Relaxed structures: F-43m ZnSe(100) on Fm-3m MgS(100)

4 cells of ZnSe(100) on 5 of MgS(100), with [01-1] along [01-3]; the film is strained by +2.6% and +2.6% in the plane and −3.0% along its normal. The learned potential PET-MAD placed the film on the substrate, for up to three pairs of terminations. DFT then relaxed up to 6 Å on each side of the interface, with the rest of the substrate held and the rest of the film rigid, and the same atoms of each slab alone.

The interface (35 Mg, 35 S, 28 Se and 28 Zn atoms), relaxed in r2SCAN+rVV10:
126
Lattice="3.6629 7.3259 0 -7.3259 3.6629 0 0 0 50.4" pbc="T T F"
S -1.833 1.828 7.51
S -5.496 5.491 7.51
S -1.833 5.491 7.51
S 1.83 5.491 7.51
S -1.833 9.153 7.51
Mg -3.666 3.662 7.694
Mg -0.003 3.662 7.694
Mg -3.666 7.325 7.694
Mg -0.003 7.325 7.694
Mg 3.66 7.325 7.694
Mg -1.832 1.831 10.121
Mg -5.495 5.494 10.121
Mg -1.832 5.494 10.121
Mg 1.831 5.494 10.121
Mg -1.832 9.156 10.121
S -3.664 3.66 10.201
S -0.001 3.66 10.201
S -3.664 7.323 10.201
S -0.001 7.323 10.201
S -3.664 10.986 10.201
Mg 0 0 12.765
S -1.832 1.831 12.765
Mg -3.663 3.663 12.765
Mg 0 3.663 12.765
S -5.494 5.494 12.765
S -1.832 5.494 12.765
S 1.831 5.494 12.765
Mg -3.663 7.326 12.765
Mg 0 7.326 12.765
S -1.832 9.157 12.765
S 0 0 15.355
Mg -1.832 1.831 15.355
S -3.663 3.663 15.355
S 0 3.663 15.355
Mg -5.494 5.494 15.355
Mg -1.832 5.494 15.355
Mg 1.831 5.494 15.355
S -3.663 7.326 15.355
S 0 7.326 15.355
Mg -1.832 9.157 15.355
Mg 0 0 17.945
S -1.832 1.831 17.945
Mg -3.663 3.663 17.945
Mg 0 3.663 17.945
S -5.494 5.494 17.945
S -1.832 5.494 17.945
S 1.831 5.494 17.945
Mg -3.663 7.326 17.945
Mg 0 7.326 17.945
S -1.832 9.157 17.945
S 0.001 0.001 20.524
Mg -1.854 1.824 20.542
S -0.024 3.639 20.48
Mg -5.465 5.469 20.544
Mg 1.804 5.521 20.543
S -3.636 7.351 20.48
Mg -1.807 9.166 20.542
S -3.655 3.625 20.603
Mg -1.83 5.495 20.59
S -0.006 7.366 20.603
Mg 0.068 3.706 22.953
S -5.492 5.507 23.048
S 1.833 5.483 23.046
Mg -3.727 7.285 22.953
Mg -7.324 3.664 23.057
S -1.83 5.495 23.135
S -1.774 1.811 23.355
Mg -3.651 3.757 23.391
Mg -0.008 7.233 23.392
S -1.886 9.179 23.353
Zn -2.448 8.589 25.65
Zn -1.212 2.402 25.65
Se -3.036 3.753 26.227
Se -0.624 7.238 26.228
Se -6.413 5.436 26.344
Se 2.755 5.558 26.345
Zn -1.829 5.494 27.588
Zn -3.66 1.833 27.706
Zn -5.492 7.327 27.665
Zn -7.322 3.665 27.788
Se -0.021 4.585 29.01
Se -3.636 6.409 29.009
Se -1.849 0.936 29.096
Se -1.806 10.057 29.096
Zn -0.905 2.772 30.424
Zn -4.554 4.599 30.415
Zn 0.898 6.395 30.416
Zn -2.752 8.222 30.424
Se -2.744 3.667 31.781
Se -6.407 5.498 31.781
Se -0.913 7.33 31.781
Se -4.576 9.161 31.781
Zn -3.66 1.835 33.151
Zn -7.323 3.667 33.151
Zn -1.828 5.498 33.151
Zn -5.491 7.33 33.151
Se -1.828 0.92 34.52
Se -5.491 2.751 34.52
Se 0.003 4.582 34.52
Se -3.66 6.414 34.52
Zn -0.913 2.751 35.889
Zn -4.576 4.582 35.889
Zn 0.919 6.414 35.889
Zn -2.744 8.245 35.889
Se -2.744 3.667 37.259
Se -6.407 5.498 37.259
Se -0.913 7.33 37.259
Se -4.576 9.161 37.259
Zn -3.66 1.835 38.628
Zn -7.323 3.667 38.628
Zn -1.828 5.498 38.628
Zn -5.491 7.33 38.628
Se -1.839 0.92 39.999
Se -5.485 2.745 39.998
Se 0.01 4.577 39.998
Se -3.67 6.415 39.999
Zn -0.915 2.748 41.383
Zn -4.576 4.578 41.383
Zn 0.918 6.41 41.383
Zn -2.747 8.243 41.383
Se 0.827 1.655 42.8
Se -2.655 3.844 42.803
Se -1.004 7.149 42.8
Se -4.487 9.338 42.803
Zn -3.663 1.835 42.891
Zn 1.832 3.666 42.891

The strained slab of F-43m ZnSe(100) alone (28 Se and 28 Zn atoms), relaxed in r2SCAN+rVV10:
56
Lattice="3.6629 7.3259 0 -7.3259 3.6629 0 0 0 30.24" pbc="T T F"
Zn -0.917 2.755 6.748
Zn -2.748 8.25 6.749
Se -2.926 3.759 6.843
Se -6.232 5.412 6.841
Se 2.569 5.591 6.843
Se -0.737 7.244 6.843
Zn 0.003 0.005 8.26
Zn -3.66 1.836 8.26
Zn 1.834 3.667 8.259
Zn -1.829 5.499 8.26
Se -1.823 0.931 9.65
Se -0.003 4.572 9.65
Se -3.655 6.426 9.651
Se -1.835 10.066 9.65
Zn -0.91 2.75 11.023
Zn -4.573 4.581 11.007
Zn 0.921 6.413 11.008
Zn -2.741 8.244 11.024
Se -2.743 3.663 12.382
Se -6.406 5.495 12.382
Se -0.912 7.326 12.382
Se -4.575 9.158 12.382
Zn -3.659 1.832 13.751
Zn -7.322 3.663 13.751
Zn -1.828 5.495 13.751
Zn -5.491 7.326 13.751
Se -1.828 0.916 15.12
Se -5.49 2.748 15.12
Se 0.004 4.579 15.12
Se -3.659 6.41 15.12
Zn -0.912 2.748 16.49
Zn -4.575 4.579 16.49
Zn 0.92 6.41 16.49
Zn -2.743 8.242 16.49
Se -2.743 3.663 17.859
Se -6.406 5.495 17.859
Se -0.912 7.326 17.859
Se -4.575 9.158 17.859
Zn -3.659 1.832 19.228
Zn -7.322 3.663 19.228
Zn -1.828 5.495 19.228
Zn -5.491 7.326 19.228
Se -5.484 2.742 20.598
Se 0.011 4.573 20.598
Se -3.67 6.411 20.599
Se 1.825 8.243 20.599
Zn -0.914 2.745 21.983
Zn -4.576 4.575 21.984
Zn 0.919 6.406 21.984
Zn -2.746 8.239 21.983
Se -2.654 3.84 23.403
Se -6.498 5.314 23.4
Se -1.003 7.146 23.4
Se -4.486 9.335 23.403
Zn -3.662 1.831 23.492
Zn -5.493 7.325 23.492

The interface (35 Mg, 35 S, 28 Se and 28 Zn atoms), relaxed in r2SCAN+rVV10:
126
Lattice="3.6629 7.3259 0 -7.3259 3.6629 0 0 0 51.84" pbc="T T F"
S -1.833 1.828 6.783
S -5.496 5.491 6.783
S -1.833 5.491 6.783
S 1.83 5.491 6.783
S -1.833 9.153 6.783
Mg -3.666 3.662 6.966
Mg -0.003 3.662 6.966
Mg -3.666 7.325 6.966
Mg -0.003 7.325 6.966
Mg 3.66 7.325 6.966
Mg -1.832 1.831 9.394
Mg -5.495 5.494 9.394
Mg -1.832 5.494 9.394
Mg 1.831 5.494 9.394
Mg -1.832 9.156 9.394
S -3.664 3.66 9.474
S -0.001 3.66 9.474
S -3.664 7.323 9.474
S -0.001 7.323 9.474
S -3.664 10.986 9.474
Mg 0 0 12.038
S -1.832 1.831 12.038
Mg -3.663 3.663 12.038
Mg 0 3.663 12.038
S -5.494 5.494 12.038
S -1.832 5.494 12.038
S 1.831 5.494 12.038
Mg -3.663 7.326 12.038
Mg 0 7.326 12.038
S -1.832 9.157 12.038
S 0 0 14.628
Mg -1.832 1.831 14.628
S -3.663 3.663 14.628
S 0 3.663 14.628
Mg -5.494 5.494 14.628
Mg -1.832 5.494 14.628
Mg 1.831 5.494 14.628
S -3.663 7.326 14.628
S 0 7.326 14.628
Mg -1.832 9.157 14.628
Mg 0 0 17.218
S -1.832 1.831 17.218
Mg -3.663 3.663 17.218
Mg 0 3.663 17.218
S -5.494 5.494 17.218
S -1.832 5.494 17.218
S 1.831 5.494 17.218
Mg -3.663 7.326 17.218
Mg 0 7.326 17.218
S -1.832 9.157 17.218
S -3.649 3.664 19.771
S -0.006 3.672 19.812
Mg -5.497 5.497 19.822
S -3.661 7.331 19.784
S 0.002 7.321 19.824
S 3.646 7.326 19.774
Mg -1.828 9.16 19.834
Mg -1.834 1.831 19.863
Mg -1.826 5.502 19.867
Mg 1.823 5.493 19.87
Mg -0.008 0.007 22.267
Mg -3.66 3.664 22.263
Mg 0.001 3.659 22.349
Mg -3.662 7.331 22.287
S -5.481 5.48 22.371
Mg -0.003 7.33 22.38
S -1.845 9.19 22.401
S -1.833 1.834 22.5
S -1.847 5.498 22.518
S 1.84 5.487 22.532
Se -1.041 7.972 25.447
Se 0.964 2.505 25.484
Zn -3.921 1.981 27.145
Zn 0.219 1.161 27.186
Zn 1.613 3.852 27.217
Zn -1.576 6.567 27.179
Se -1.861 1.567 28.422
Se -5.506 3.398 28.409
Se -3.646 7.049 28.446
Se 0.006 5.224 28.462
Zn -0.958 3.4 29.818
Zn -4.562 5.206 29.805
Zn 0.93 7.058 29.828
Zn -2.776 8.913 29.804
Se 0.908 2.477 31.159
Se -2.758 4.312 31.192
Se 2.743 6.146 31.188
Se -0.928 7.983 31.169
Zn -0.008 0.651 32.542
Zn -3.671 2.482 32.542
Zn 1.823 4.314 32.542
Zn -1.84 6.145 32.542
Se -1.84 1.566 33.911
Se -5.503 3.398 33.911
Se -0.008 5.229 33.911
Se -3.671 7.061 33.911
Zn -0.924 3.398 35.281
Zn -4.587 5.229 35.281
Zn 0.908 7.061 35.281
Zn -2.755 8.892 35.281
Se 0.908 2.482 36.65
Se -2.755 4.314 36.65
Se 2.739 6.145 36.65
Se -0.924 7.976 36.65
Zn -0.008 0.651 38.02
Zn -3.671 2.482 38.02
Zn 1.823 4.314 38.02
Zn -1.84 6.145 38.02
Se -1.84 1.566 39.389
Se -5.503 3.398 39.389
Se -0.008 5.229 39.389
Se -3.671 7.061 39.389
Zn -0.914 3.418 40.75
Zn -2.745 8.912 40.75
Zn -4.597 5.208 40.752
Zn 0.898 7.04 40.752
Se 0.907 2.483 42.141
Se -2.753 4.316 42.141
Se 2.741 6.147 42.141
Se -0.924 7.978 42.141
Zn -0.473 0.889 43.404
Zn -3.207 2.256 43.404
Zn -2.305 6.384 43.404
Zn -5.039 7.751 43.404
Se -1.851 1.55 45.11
Se -3.683 7.045 45.11

The strained slab of F-43m ZnSe(100) alone (28 Se and 28 Zn atoms), relaxed in r2SCAN+rVV10:
56
Lattice="3.6629 7.3259 0 -7.3259 3.6629 0 0 0 33.6" pbc="T T F"
Se 0.903 2.484 6.962
Se -0.932 7.98 6.962
Zn 0.232 1.129 8.682
Zn -3.911 2.002 8.683
Zn 1.586 3.832 8.683
Zn -1.599 6.622 8.682
Se -1.84 1.565 9.947
Se -5.503 3.397 9.948
Se -0.008 5.228 9.947
Se -3.671 7.058 9.948
Zn -0.95 3.41 11.329
Zn -4.56 5.214 11.331
Zn 0.935 7.045 11.33
Zn -2.781 8.903 11.33
Se 0.907 2.479 12.683
Se -2.755 4.31 12.709
Se 2.74 6.142 12.709
Se -0.923 7.973 12.683
Zn -0.006 0.646 14.06
Zn -3.669 2.478 14.06
Zn 1.826 4.309 14.06
Zn -1.837 6.14 14.06
Se -1.837 1.562 15.429
Se -5.5 3.393 15.429
Se -0.006 5.225 15.429
Se -3.669 7.056 15.429
Zn -0.922 3.393 16.798
Zn -4.585 5.225 16.798
Zn 0.91 7.056 16.798
Zn -2.753 8.888 16.798
Se 0.91 2.478 18.168
Se -2.753 4.309 18.168
Se 2.741 6.14 18.168
Se -0.921 7.972 18.168
Zn -0.006 0.646 19.537
Zn -3.669 2.478 19.537
Zn 1.826 4.309 19.537
Zn -1.837 6.14 19.537
Se -1.837 1.562 20.907
Se -5.5 3.393 20.907
Se -0.006 5.225 20.907
Se -3.669 7.056 20.907
Zn -0.911 3.413 22.267
Zn -4.594 5.204 22.269
Zn 0.9 7.035 22.269
Zn -2.743 8.908 22.267
Se 0.909 2.479 23.659
Se -2.751 4.311 23.659
Se 2.744 6.142 23.659
Se -0.922 7.973 23.659
Zn -0.471 0.884 24.921
Zn -3.205 2.251 24.921
Zn -2.303 6.379 24.921
Zn -5.036 7.746 24.921
Se -1.849 1.546 26.628
Se -3.68 7.04 26.628
